Relaxed point defects in Cu10Hg3Zn2Sn5S20 (C2)

Each is one defect in a periodic cell, named by the atoms that it adds and removes. Nearby atoms may have rearranged, and its site needn't be the most stable one. Unless it was free, the lattice is the bulk crystal's, which may come from another functional.

One interstitial P atom (Cu30Hg9PS60Sn15Zn6, atomic moments summing to 0.8 μB), loosely relaxed in r2SCAN:
121
Lattice="6.1089 -8.263 -0.001 6.1089 8.263 -0.001 -0.2059 0 24.6154" pbc="T T T"
Hg 6.203 -5.653 -0.002
S 10.163 -1.35 0.382
S 4.166 -4.146 0.524
S 4.093 1.401 0.557
Cu 8.644 2.629 1.13
Cu 8.562 -2.8 1.163
Cu 2.431 -0.043 1.223
S 6.887 3.908 1.81
S 6.873 -1.454 1.972
S 6.824 -7.009 2.064
Sn 4.925 -2.828 2.429
Sn 10.936 -0.147 2.355
Sn 4.82 2.743 2.461
S 8.945 -4.213 2.926
S 2.968 -1.508 2.903
S 9.003 1.248 2.919
Cu 7.425 5.239 3.583
Cu 7.232 0.011 3.711
Cu 7.258 -5.489 3.758
P 5.414 6.297 3.915
S 5.602 -4.059 4.43
S 5.573 1.449 4.394
Hg 9.754 2.637 4.908
Hg 3.523 0.037 4.96
Hg 9.522 -2.713 5.14
S 6.774 7.205 5.115
S 7.532 -1.249 5.627
S 7.683 4.024 5.575
S 1.601 1.687 5.754
Cu 5.911 -2.729 6.309
Cu 5.957 2.725 6.297
Cu 6.104 -7.938 6.742
S 4.164 -1.409 6.987
S 10.297 1.387 7.08
S 4.303 4.12 7.091
Sn 2.142 -2.713 7.427
Sn 8.337 0.005 7.573
Sn 2.307 2.891 7.7
S 6.418 1.408 8.123
S 6.432 -4.014 8.157
S 6.438 6.97 8.34
Cu 4.672 0.013 8.727
Cu 4.695 -5.398 8.788
Cu 4.707 5.568 8.834
S 8.971 4.132 9.343
S 9.01 -1.423 9.438
S 2.943 1.337 9.469
Zn 7.136 2.787 9.91
Zn 7.115 -2.71 9.983
Zn 1.064 0.068 10.071
S 5.257 -6.885 10.481
S 5.232 -1.404 10.462
S 5.262 4.089 10.502
Cu 3.468 -2.756 11.098
Cu 9.62 0.024 11.144
Cu 3.511 2.776 11.18
S 7.865 -4.095 11.728
S 7.865 1.423 11.695
S 1.78 -1.341 11.79
Sn 5.947 -5.479 12.34
Sn 5.952 0.022 12.301
Sn 5.967 5.518 12.338
S 4.027 -4.086 12.903
S 10.158 -1.346 12.913
S 4.043 1.401 12.942
Cu 8.425 -2.744 13.51
Cu 8.417 2.756 13.499
Cu 2.315 0.016 13.563
S 6.65 -1.418 14.143
S 6.646 -6.921 14.176
S 6.66 4.082 14.181
Zn 4.782 -2.742 14.686
Zn 10.891 0.003 14.695
Zn 4.788 2.761 14.7
S 2.897 -1.455 15.241
S 9.001 1.304 15.202
S 2.895 4.057 15.205
Cu 7.23 -5.495 15.889
Cu 7.22 0.009 15.858
Cu 7.223 5.516 15.894
S 5.495 -4.085 16.481
S 5.5 1.417 16.489
S 5.495 6.931 16.493
Sn 9.7 -2.761 17.041
Sn 9.704 2.748 17.042
Sn 3.596 -0.001 17.068
S 7.716 -1.452 17.551
S 1.617 1.311 17.588
S 7.729 4.059 17.588
Cu 5.993 -2.76 18.292
Cu -0.112 -0.006 18.305
Cu 5.998 2.746 18.294
S 4.379 -1.287 18.983
S 10.479 1.469 18.965
S 4.37 4.212 18.955
Hg 8.463 -0.002 19.517
Hg 2.379 -2.773 19.571
Hg 2.366 2.741 19.581
S 6.416 -4.086 20.119
S 6.418 1.424 20.122
S 6.424 6.925 20.127
Cu 4.773 -5.506 20.827
Cu 4.78 -0.002 20.841
Cu 4.779 5.492 20.813
S 9.146 -1.459 21.5
S 3.059 -4.187 21.589
S 3.057 1.313 21.584
Sn 7.178 -2.79 22.038
Sn 1.087 -0.041 22.043
Sn 7.183 2.734 22.028
S 5.235 -6.953 22.537
S 5.206 4.05 22.534
S 5.216 -1.449 22.56
Cu 9.603 -0.005 23.194
Cu 3.519 -2.78 23.349
Cu 3.514 2.723 23.335
S 7.938 -4.107 23.947
S 7.944 1.379 23.901
S 1.843 -1.336 23.975
Hg 5.91 5.49 24.546
Hg 5.918 -0.037 24.589

One interstitial O atom (Cu30Hg9OS60Sn15Zn6, charge -2), loosely relaxed in r2SCAN:
121
Lattice="6.1089 -8.263 -0.001 6.1089 8.263 -0.001 -0.2059 0 24.6154" pbc="T T T"
Hg 6.107 -5.501 0.007
Hg 6.106 0.019 0.007
Hg 6.11 5.509 0.008
S 10.191 -1.274 0.546
S 4.087 -4.019 0.578
S 4.084 1.484 0.599
Cu 8.527 -2.691 1.247
Cu 8.535 2.805 1.231
Cu 2.421 0.045 1.263
S 6.8 -6.902 2.009
S 6.799 -1.381 2.016
S 6.809 4.108 2.01
Sn 4.826 -2.732 2.526
Sn 10.93 0.005 2.495
Sn 4.826 2.781 2.54
S 8.98 -4.109 2.981
S 2.867 -1.38 2.996
S 8.973 1.37 2.955
Cu 7.273 -5.428 3.736
Cu 7.237 0.098 3.745
Cu 7.271 5.554 3.76
S 5.576 -4.056 4.418
S 5.555 6.94 4.378
S 5.564 1.495 4.466
Hg 3.517 0.005 5.112
Hg 9.672 2.704 5.069
Hg 9.667 -2.846 5.161
S 7.649 -1.268 5.527
S 1.528 1.516 5.559
S 7.66 4.189 5.561
Cu 12.113 0.046 6.161
Cu 6.074 -2.758 6.27
Cu 5.944 2.835 6.333
S 4.333 -1.459 7.002
S 10.362 1.274 7.027
S 4.295 4.166 7.201
Sn 2.328 -2.78 7.494
Sn 8.33 -0.033 7.522
Sn 2.322 2.706 7.595
S 6.584 6.936 7.865
S 6.489 -4.117 8.054
S 6.457 1.418 8.081
Cu 4.744 -5.457 8.702
Cu 4.72 0.027 8.762
Cu 5.019 5.577 8.927
S 8.972 -1.468 9.312
S 2.84 1.18 9.419
S 9.061 4.062 9.38
Zn 7.166 -2.783 9.882
Zn 7.233 2.649 9.971
Zn 0.884 -0.261 10.056
S 5.313 -1.459 10.444
S 5.311 -6.788 10.458
S 5.334 3.824 10.5
O 5.434 6.822 10.502
Cu 3.618 -2.839 11.14
Cu 9.939 -0.158 11.131
Cu 3.49 2.61 11.104
S 7.953 -4.098 11.704
S 8.041 1.247 11.682
S 2.007 -1.396 11.844
Sn 5.949 5.666 12.077
Sn 6.03 -5.475 12.316
Sn 6.016 0.004 12.273
S 4.09 1.379 12.95
S 4.087 -4.144 12.963
S 10.131 -1.4 13.13
Cu 8.375 2.728 13.418
Cu 8.392 -2.811 13.566
Cu 2.389 -0.001 13.591
S 6.667 4.139 14.048
S 6.691 -6.943 14.183
S 6.643 -1.428 14.171
Zn 4.874 2.802 14.627
Zn 4.787 -2.739 14.691
Zn 10.912 0.023 14.733
S 9.01 1.342 15.222
S 2.909 -1.458 15.293
S 2.917 4.012 15.254
Cu 7.194 5.492 15.809
Cu 7.222 -5.511 15.895
Cu 7.235 0.028 15.856
S 5.512 -4.075 16.52
S 5.522 1.453 16.499
S 5.533 6.941 16.555
Sn 9.724 -2.749 17.028
Sn 9.704 2.772 17.045
Sn 3.626 0.027 17.062
S 7.737 -1.432 17.576
S 1.629 1.316 17.628
S 7.724 4.093 17.58
Cu 6.002 -2.733 18.316
Cu 5.998 2.778 18.309
Cu -0.108 0.015 18.353
S 4.392 -1.242 19.017
S 10.478 1.507 18.999
S 4.373 4.261 18.999
Hg 2.38 -2.734 19.531
Hg 8.475 0.009 19.536
Hg 2.38 2.773 19.572
S 6.427 -4.042 20.168
S 6.427 1.469 20.16
S 6.435 6.967 20.19
Cu 4.751 -5.445 20.848
Cu 4.759 0.066 20.865
Cu 4.753 5.565 20.854
S 3.036 -4.12 21.611
S 9.142 -1.373 21.601
S 3.041 1.381 21.635
Sn 7.175 -2.728 22.079
Sn 1.069 0.026 22.094
Sn 7.175 2.786 22.068
S 5.204 -6.891 22.575
S 5.207 -1.386 22.587
S 5.2 4.116 22.58
Cu 9.591 0.065 23.339
Cu 3.486 -2.692 23.359
Cu 3.486 2.814 23.381
S 7.918 -4.016 24.016
S 1.813 -1.268 24.024
S 7.918 1.49 23.997

One interstitial O atom (Cu30Hg9OS60Sn15Zn6, charge -1, atomic moments summing to 0.9 μB), relaxed in r2SCAN:
121
Lattice="6.1089 -8.263 -0.001 6.1089 8.263 -0.001 -0.2059 0 24.6154" pbc="T T T"
Hg 6.111 -5.494 0.005
Hg 6.108 0.024 -0.002
S 4.086 -4.02 0.581
S 10.194 -1.272 0.561
S 4.084 1.489 0.602
Cu 8.533 2.806 1.23
Cu 8.533 -2.696 1.255
Cu 2.422 0.05 1.259
S 6.81 -6.895 2.02
S 6.8 -1.383 2.01
S 6.813 4.116 2.01
Sn 4.831 -2.73 2.516
Sn 10.938 0.019 2.492
Sn 4.836 2.787 2.53
S 8.991 -4.106 3.004
S 2.869 -1.375 2.996
S 8.97 1.368 2.957
Cu 7.276 -5.43 3.739
Cu 7.236 0.087 3.734
Cu 7.272 5.558 3.752
S 5.578 -4.054 4.416
S 5.583 6.97 4.393
S 5.573 1.494 4.459
Hg 9.679 2.714 5.036
Hg 9.692 -2.783 5.122
Hg 3.537 0.005 5.076
S 7.639 -1.275 5.53
S 1.565 1.547 5.598
S 7.661 4.199 5.562
Cu 6.033 -8.195 6.187
Cu 6.046 -2.753 6.264
Cu 5.974 2.825 6.319
S 4.316 -1.449 7.005
S 10.364 1.28 7.016
S 4.285 4.142 7.153
Sn 2.333 -2.787 7.492
Sn 8.334 -0.019 7.491
Sn 2.307 2.732 7.622
S 6.578 6.933 7.898
S 6.475 -4.106 8.059
S 6.458 1.415 8.075
Cu 4.736 -5.462 8.689
Cu 4.72 0.032 8.752
Cu 4.964 5.556 8.954
S 8.925 -1.474 9.299
S 2.852 1.198 9.412
S 9.068 4.064 9.385
Zn 7.114 -2.787 9.9
Zn 7.258 2.636 9.94
Zn 0.844 -0.256 10.041
S 5.289 -1.441 10.447
S 5.309 -6.794 10.452
S 5.354 3.825 10.496
O 5.329 6.798 10.498
Cu 3.6 -2.826 11.145
Cu 9.933 -0.216 11.135
Cu 3.499 2.626 11.101
S 7.934 -4.111 11.697
S 8.04 1.253 11.686
S 1.961 -1.386 11.804
Sn 5.947 5.64 12.104
Sn 6.025 -5.491 12.337
Sn 6.035 -0.032 12.291
S 4.093 -4.141 12.95
S 4.127 1.366 12.925
S 10.139 -1.405 13.134
Cu 8.398 2.726 13.435
Cu 8.399 -2.824 13.556
Cu 2.398 -0.001 13.564
S 6.675 4.132 14.048
S 6.706 -6.95 14.181
S 6.663 -1.437 14.182
Zn 4.878 2.791 14.635
Zn 4.791 -2.746 14.698
Zn 10.921 0.027 14.758
S 9.02 1.339 15.228
S 2.929 4.01 15.247
S 2.916 -1.455 15.274
Cu 7.207 5.491 15.811
Cu 7.231 -5.511 15.898
Cu 7.245 0.023 15.873
S 5.517 -4.078 16.516
S 5.527 1.448 16.494
S 5.536 6.934 16.551
Sn 9.724 -2.754 17.041
Sn 3.625 0.025 17.063
Sn 9.706 2.776 17.061
S 7.742 -1.437 17.585
S 1.632 1.316 17.624
S 7.724 4.094 17.579
Cu 6.003 -2.736 18.321
Cu -0.108 0.016 18.35
Cu 5.999 2.776 18.31
S 4.39 -1.246 19.009
S 10.48 1.503 19.003
S 4.376 4.255 19
Hg 2.37 -2.729 19.545
Hg 8.47 0.013 19.553
Hg 2.371 2.777 19.58
S 6.425 -4.041 20.176
S 6.423 1.468 20.162
S 6.428 6.971 20.191
Cu 4.75 -5.448 20.856
Cu 4.756 0.062 20.863
Cu 4.751 5.562 20.856
S 3.035 -4.121 21.611
S 9.143 -1.375 21.607
S 3.041 1.38 21.631
Sn 7.173 -2.724 22.087
Sn 1.067 0.03 22.095
Sn 7.173 2.786 22.07
S 5.201 -6.891 22.585
S 5.2 -1.386 22.588
S 5.197 4.115 22.582
Cu 9.59 0.06 23.345
Cu 3.481 -2.694 23.359
Cu 3.484 2.812 23.378
S 7.922 -4.015 24.022
S 1.813 -1.265 24.026
S 7.919 1.49 24
Hg 5.906 5.514 24.611

One interstitial O atom (Cu60Hg18OS120Sn30Zn12), relaxed in r2SCAN:
241
Lattice="-12.2178 -5.5087 0.0021 6.1089 -13.7717 -0.001 5.903 -2.7543 24.6143" pbc="T T T"
Hg -6.103 -16.515 0.002
Hg 0.008 -8.257 0.002
S -2.016 -12.305 0.609
S -8.138 -9.559 0.584
S 4.087 -9.547 0.617
S -2.023 -6.804 0.598
S -8.131 -4.044 0.598
S -2.021 -1.284 0.599
Cu -3.692 -13.745 1.239
Cu 2.413 -10.989 1.246
Cu -3.696 -8.239 1.244
Cu -9.811 -5.471 1.246
Cu -3.694 -2.723 1.237
Cu 2.421 -5.496 1.259
S -5.412 -17.917 2.036
S 0.702 -15.177 2.022
S -5.408 -12.428 2.014
S 0.709 -9.662 2.033
S -5.41 -6.916 2.015
S 0.697 -4.169 2.004
Sn -1.277 -16.511 2.516
Sn 4.834 -13.755 2.522
Sn -7.384 -13.75 2.54
Sn -1.27 -10.995 2.53
Sn -7.396 -8.245 2.495
Sn -1.278 -5.498 2.518
S -3.255 -15.171 2.988
S 2.856 -12.411 2.995
S -3.255 -9.66 2.995
S -9.371 -6.907 2.987
S 2.868 -6.886 3.034
S -3.247 -4.143 2.987
Cu -4.96 -5.465 3.739
Cu 1.13 -2.722 3.733
Cu -4.98 -16.472 3.777
Cu 1.144 -13.738 3.757
Cu -4.964 -10.991 3.751
Cu 1.149 -8.226 3.766
S -0.508 -12.306 4.444
S -6.641 -9.567 4.395
S -0.537 -6.818 4.429
S -6.635 -4.058 4.427
S -0.537 -1.31 4.43
S -6.641 -15.04 4.476
Hg -2.541 -13.783 5.019
Hg 3.541 -11.017 5.031
Hg -2.584 -8.262 5.045
Hg -8.672 -5.504 5.021
Hg -8.652 -11.015 5.102
Hg -2.574 -2.777 5.056
S -4.593 -17.815 5.605
S 1.524 -15.049 5.608
S -4.572 -12.324 5.586
S 1.56 -9.498 5.639
S -4.574 -6.751 5.601
S 1.49 -4.049 5.569
Cu -6.215 -8.211 6.2
Cu -0.098 -16.531 6.278
Cu 5.982 -13.768 6.274
Cu -6.251 -13.717 6.339
Cu -0.062 -10.999 6.289
Cu -0.124 -5.525 6.293
S -1.835 -15.226 7.009
S 4.257 -12.457 7.015
S -1.816 -9.709 7.006
S -7.976 -6.966 7.004
S -1.856 -4.219 7.033
S 4.308 -6.847 7.172
Sn -3.822 -16.537 7.527
Sn 2.285 -13.784 7.547
Sn -3.775 -11.057 7.503
Sn 2.214 -2.739 7.479
Sn 2.307 -8.236 7.6
Sn -3.823 -5.558 7.598
S -5.654 -9.592 7.93
S 0.386 -17.862 8.089
S -5.731 -15.134 8.096
S 6.444 -15.092 8.1
S 0.375 -12.366 8.098
S 0.321 -6.89 8.096
Cu -1.338 -13.782 8.733
Cu -7.468 -5.468 8.683
Cu -1.355 -2.76 8.745
Cu 4.782 -11.045 8.756
Cu -1.418 -8.263 8.76
Cu -7.286 -10.954 8.985
S 2.774 -4.217 9.289
S -3.14 -17.969 9.384
S 2.959 -15.234 9.396
S -3.125 -12.482 9.389
S 2.973 -9.76 9.395
S -3.243 -7.045 9.42
Zn 1.074 -16.552 9.921
Zn -4.969 -13.848 9.916
Zn 7.248 -13.828 9.927
Zn 1.08 -11.051 9.921
Zn 0.98 -5.551 9.904
Zn -5.25 -8.511 10.031
S -0.776 -9.713 10.443
S -6.897 -6.807 10.44
S -0.789 -15.218 10.452
S -6.879 -12.671 10.503
S 5.354 -12.5 10.457
O -6.973 -9.747 10.517
S -0.859 -4.214 10.464
Cu -2.538 -16.568 11.125
Cu 3.561 -13.809 11.117
Cu -2.501 -11.086 11.128
Cu -8.401 -8.496 11.133
Cu -2.609 -5.594 11.089
Cu 3.511 -8.358 11.154
S 1.824 -17.89 11.713
S 8.05 -15.266 11.66
S -4.265 -15.169 11.726
S 1.824 -12.406 11.704
S 1.789 -6.893 11.7
S -4.165 -9.659 11.78
Sn -6.268 -10.89 12.139
Sn -0.088 -19.265 12.342
Sn -0.085 -13.811 12.317
Sn 6.023 -11.049 12.305
Sn -0.113 -8.3 12.315
Sn -0.061 -2.805 12.292
S -2.02 -17.894 12.935
S 4.14 -15.156 12.902
S -1.996 -12.424 12.919
S 4.093 -9.679 12.939
S -2.004 -6.874 12.915
S 4.02 -4.16 13.136
Cu 8.47 -13.858 13.447
Cu 2.389 -16.545 13.5
Cu -3.803 -13.758 13.502
Cu 2.343 -11.069 13.513
Cu -3.713 -8.279 13.547
Cu 2.294 -5.596 13.552
S 6.73 -12.493 14.145
S -5.559 -12.388 14.067
S 0.609 -15.23 14.173
S 0.587 -9.721 14.171
S -5.504 -6.954 14.174
S 0.571 -4.199 14.19
Zn -1.296 -16.53 14.708
Zn 4.848 -13.805 14.696
Zn -1.285 -11.056 14.699
Zn 4.873 -8.242 14.658
Zn -1.293 -5.536 14.707
Zn -7.384 -8.246 14.777
S 2.944 -17.981 15.228
S -3.175 -15.209 15.209
S 2.957 -12.495 15.225
S -3.154 -9.73 15.246
S 2.942 -7.006 15.246
S 9.048 -15.205 15.25
Cu -4.972 -11.035 15.819
Cu 1.156 -19.278 15.882
Cu 7.27 -16.526 15.888
Cu 1.161 -13.781 15.88
Cu 7.271 -11.03 15.853
Cu 1.148 -8.287 15.89
S -0.564 -17.859 16.513
S 5.548 -15.116 16.52
S -0.561 -12.37 16.512
S 5.558 -9.604 16.483
S -0.564 -6.858 16.515
S -6.653 -9.607 16.551
Sn 3.643 -11.015 17.049
Sn -2.483 -19.258 17.087
Sn 3.631 -16.529 17.07
Sn -2.484 -13.776 17.061
Sn -2.477 -8.274 17.079
Sn 3.637 -5.513 17.06
S 1.655 -15.213 17.61
S -4.463 -12.453 17.569
S 7.754 -12.439 17.609
S 1.651 -9.726 17.607
S -4.451 -6.946 17.608
S 1.656 -4.2 17.605
Cu -0.085 -16.52 18.328
Cu 6.029 -13.765 18.327
Cu -0.09 -11.03 18.329
Cu -6.181 -8.253 18.348
Cu 6.037 -8.268 18.303
Cu -0.078 -5.513 18.325
S -1.709 -20.546 19.005
S 4.407 -17.803 18.996
S -1.714 -15.043 18.995
S 4.403 -12.283 18.99
S -1.711 -9.547 19.009
S 4.404 -6.794 18.988
Hg 2.384 -19.266 19.585
Hg 8.495 -16.516 19.578
Hg 2.391 -13.754 19.582
Hg -3.738 -11.023 19.561
Hg 8.488 -10.997 19.593
Hg 2.385 -8.257 19.577
S 0.332 -17.827 20.177
S 6.444 -15.075 20.175
S 0.331 -12.33 20.182
S -5.773 -9.569 20.188
S 6.437 -9.561 20.175
S 0.334 -6.816 20.178
Cu 4.769 -5.482 20.846
Cu -1.34 -19.241 20.862
Cu 4.771 -16.493 20.853
Cu -1.347 -13.739 20.855
Cu 4.768 -10.983 20.854
Cu -1.339 -8.232 20.856
S 3.061 -15.169 21.62
S -3.06 -12.413 21.612
S 9.165 -12.412 21.623
S 3.054 -9.663 21.619
S -3.051 -6.907 21.619
S 3.06 -4.154 21.616
Sn 1.078 -16.506 22.086
Sn 7.186 -13.754 22.088
Sn 1.076 -11.005 22.089
Sn -5.031 -8.244 22.095
Sn 7.186 -8.248 22.091
Sn 1.079 -5.491 22.087
S -0.9 -20.681 22.597
S 5.209 -17.93 22.59
S -0.903 -15.18 22.588
S 5.209 -12.422 22.591
S -0.901 -9.672 22.592
S 5.207 -6.916 22.587
Cu 3.495 -19.253 23.366
Cu -2.61 -16.504 23.378
Cu 9.604 -16.498 23.364
Cu 3.5 -13.75 23.372
Cu -2.62 -10.99 23.36
Cu 3.498 -8.241 23.369
S 1.825 -17.814 24.007
S 7.936 -15.057 24.011
S 1.827 -12.31 24.01
S 7.937 -9.554 24.015
S -4.286 -9.548 24.016
S 1.828 -6.797 24.008
Hg 5.912 -16.518 24.611
Hg -0.2 -13.765 24.607
Hg -0.198 -8.252 24.607
Hg 5.905 -5.499 24.604

One interstitial C atom (CCu30Hg9S60Sn15Zn6, charge +2), loosely relaxed in r2SCAN:
121
Lattice="6.1089 -8.263 -0.001 6.1089 8.263 -0.001 -0.2059 0 24.6154" pbc="T T T"
Hg 6.046 -5.511 0.051
Hg 6.083 0.039 0.097
Hg 6.097 5.527 0.075
S 4.071 -4.006 0.612
S 10.224 -1.192 0.593
S 4.075 1.482 0.646
Cu 2.408 0.033 1.272
Cu 8.531 2.804 1.277
Cu 8.612 -2.659 1.366
S 6.821 -6.879 2.029
S 6.817 4.121 2.046
S 6.818 -1.389 2.052
Sn 4.833 -2.726 2.561
Sn 10.953 0.06 2.571
Sn 4.844 2.788 2.577
S 2.86 -1.378 3.006
S 8.968 1.387 3.016
S 8.992 -4.124 3.057
Cu 7.271 -5.445 3.776
Cu 7.268 0.06 3.784
Cu 7.271 5.565 3.782
S 5.589 -4.047 4.453
S 5.589 1.454 4.463
S 5.601 6.98 4.45
Hg 9.667 -2.695 5.113
Hg 3.533 0.019 5.072
Hg 9.65 2.788 5.081
S 7.621 -1.268 5.623
S 1.514 1.489 5.615
S 7.62 4.24 5.62
Cu 6.014 -2.752 6.313
Cu 12.128 0.007 6.315
Cu 6.017 2.754 6.316
S 4.268 -1.444 7.015
S 10.38 1.312 7.017
S 4.275 4.059 7.022
Sn 2.289 -2.756 7.556
Sn 8.397 0.001 7.558
Sn 2.286 2.751 7.555
S 6.478 -4.101 8.105
S 6.476 1.406 8.108
S 6.478 6.916 8.105
Cu 4.763 -5.51 8.738
Cu 4.757 0.001 8.735
Cu 4.761 5.508 8.736
S 9.071 -1.474 9.389
S 2.961 1.284 9.391
S 9.071 4.033 9.39
Zn 7.179 -2.776 9.911
Zn 1.072 -0.021 9.911
Zn 7.178 2.733 9.913
S 5.302 -6.969 10.441
S 5.296 -1.461 10.434
S 5.298 4.05 10.438
Cu 3.549 -2.802 11.107
Cu 9.658 -0.041 11.101
Cu 3.549 2.715 11.108
S 7.919 -4.139 11.693
S 1.806 -1.392 11.687
S 7.913 1.36 11.684
Sn 6.011 -5.544 12.273
Sn 5.993 -0.031 12.266
Sn 5.995 5.478 12.273
S 4.087 -4.162 12.888
S 10.19 -1.395 12.891
S 4.082 1.361 12.896
Cu 8.456 -2.798 13.479
Cu 2.343 -0.048 13.464
Cu 8.443 2.712 13.453
S 6.696 -6.973 14.144
S 6.689 -1.455 14.133
S 6.692 4.054 14.136
Zn 4.834 -2.791 14.621
Zn 10.928 -0.03 14.642
Zn 4.828 2.73 14.642
S 2.916 -1.525 15.158
S 9.025 1.274 15.172
S 2.929 4.028 15.201
Cu 7.255 -5.533 15.844
Cu 7.216 0.014 15.818
Cu 7.211 5.503 15.839
S 5.52 -4.151 16.458
S 5.507 1.416 16.496
S 5.499 6.919 16.488
Sn 9.701 -2.776 17.028
Sn 3.64 -0.09 16.962
Sn 9.68 2.709 17.011
S 7.687 -1.447 17.526
S 1.659 1.26 17.547
S 7.737 4.064 17.563
Cu 5.931 -2.843 18.321
Cu -0.105 -0.005 18.293
Cu 6.004 2.755 18.305
S 10.389 1.37 18.93
S 4.35 -1.282 19.007
S 4.425 4.293 19.014
Hg 2.898 2.287 19.446
Hg 2.291 -2.768 19.561
Hg 8.358 -0.097 19.581
C 5.722 -4.106 19.794
S 7.282 -3.739 20.141
S 6.412 1.466 20.175
S 6.419 6.998 20.168
Cu 4.541 -5.299 20.56
Cu 4.771 0.031 20.881
Cu 4.742 5.601 20.887
S 2.939 -4.108 21.656
S 9.25 -1.247 21.708
S 3.076 1.363 21.74
Sn 1.029 0.049 22.099
Sn 7.114 2.76 22.133
S 5.251 -6.706 22.467
Sn 7.33 -2.522 22.475
S 5.192 -1.412 22.604
S 5.184 4.151 22.609
Cu 3.465 -2.673 23.413
Cu 9.725 0.244 23.407
Cu 3.524 2.843 23.464
S 1.776 -1.243 24.022
S 7.903 1.491 24.049
S 7.983 -4.039 24.201

One interstitial C atom (CCu30Hg9S60Sn15Zn6), loosely relaxed in r2SCAN:
121
Lattice="6.1089 -8.263 -0.001 6.1089 8.263 -0.001 -0.2059 0 24.6154" pbc="T T T"
Hg 6.099 -5.637 0.022
S 10.085 -1.382 0.408
S 4.08 -4.112 0.561
S 4.071 1.421 0.574
Cu 8.473 -2.827 1.204
Cu 8.523 2.731 1.238
Cu 2.402 -0.011 1.255
S 6.769 -6.993 2.048
S 6.805 -1.455 2.001
S 6.768 4.066 1.962
Sn 10.894 -0.167 2.349
Sn 4.86 -2.829 2.477
Sn 4.755 2.747 2.503
S 8.953 1.24 2.924
S 8.899 -4.204 2.98
S 2.917 -1.464 2.952
Cu 7.073 5.54 3.623
Cu 7.197 -5.5 3.762
Cu 7.215 -0.02 3.756
C 5.309 6.75 3.956
S 5.597 1.463 4.413
S 5.554 -4.084 4.453
S 6.599 7.344 4.82
Hg 9.828 -2.595 4.94
Hg 9.639 2.667 4.902
Hg 3.588 0.017 4.982
S 7.631 -1.338 5.601
S 7.646 4.177 5.573
S 1.629 1.618 5.714
Cu 5.983 -2.76 6.301
Cu 5.997 2.764 6.294
Cu 6.201 -7.981 6.76
S 4.238 -1.434 6.993
S 10.34 1.327 6.996
S 4.299 4.144 7.002
Sn 2.26 -2.764 7.508
Sn 8.378 -0.044 7.523
Sn 2.353 2.875 7.638
S 6.472 -4.065 8.136
S 6.479 1.401 8.086
S 6.509 6.905 8.293
Cu 4.766 -5.505 8.73
Cu 4.743 0.009 8.716
Cu 4.734 5.521 8.782
S 9.06 -1.442 9.413
S 2.992 1.329 9.425
S 9.065 4.052 9.363
Zn 7.171 -2.745 9.948
Zn 7.185 2.732 9.905
Zn 1.128 0.027 10.031
S 5.293 -1.427 10.441
S 5.32 -6.936 10.461
S 5.318 4.062 10.461
Cu 3.545 -2.789 11.095
Cu 9.669 -0.009 11.127
Cu 3.565 2.75 11.154
S 7.914 -4.119 11.709
S 7.913 1.386 11.695
S 1.837 -1.377 11.763
Sn 6 -5.513 12.317
Sn 5.995 -0.009 12.296
Sn 6.013 5.491 12.309
S 4.081 -4.12 12.902
S 10.205 -1.373 12.905
S 4.089 1.383 12.925
Cu 8.465 -2.768 13.5
Cu 2.361 -0.01 13.54
Cu 8.457 2.737 13.491
S 6.688 -1.442 14.144
S 6.691 -6.946 14.166
S 6.693 4.066 14.167
Zn 4.816 -2.764 14.691
Zn 10.932 -0.016 14.693
Zn 4.826 2.738 14.699
S 2.926 -1.471 15.233
S 9.033 1.286 15.199
S 2.928 4.038 15.205
Cu 7.251 -5.51 15.882
Cu 7.242 -0.001 15.857
Cu 7.243 5.504 15.884
S 5.516 -4.106 16.49
S 5.521 1.403 16.501
S 5.516 6.915 16.5
Sn 9.709 -2.768 17.044
Sn 9.71 2.741 17.043
Sn 3.605 -0.01 17.063
S 7.723 -1.462 17.561
S 1.623 1.299 17.594
S 7.734 4.052 17.591
Cu 5.99 -2.762 18.299
Cu -0.116 -0.006 18.313
Cu 5.994 2.749 18.307
S 4.369 -1.292 18.989
S 10.468 1.462 18.974
S 4.36 4.212 18.97
Hg 8.441 0.001 19.532
Hg 2.352 -2.757 19.575
Hg 2.346 2.748 19.585
S 6.389 -4.089 20.135
S 6.392 1.424 20.146
S 6.397 6.928 20.151
Cu 4.728 -5.501 20.84
Cu 4.729 5.51 20.831
Cu 4.739 0.001 20.854
S 9.099 -1.439 21.539
S 3.018 -4.175 21.601
S 3.019 1.318 21.6
Sn 7.136 -2.787 22.057
Sn 1.038 -0.022 22.065
Sn 7.146 2.745 22.051
S 5.159 4.056 22.549
S 5.169 -6.954 22.554
S 5.175 -1.443 22.577
Cu 9.52 0.023 23.254
Cu 3.468 -2.762 23.362
Cu 3.457 2.741 23.352
S 7.864 -4.115 23.966
S 1.804 -1.312 24.003
S 7.884 1.45 23.98
Hg 5.869 5.512 24.527
Hg 5.892 -0.044 24.604
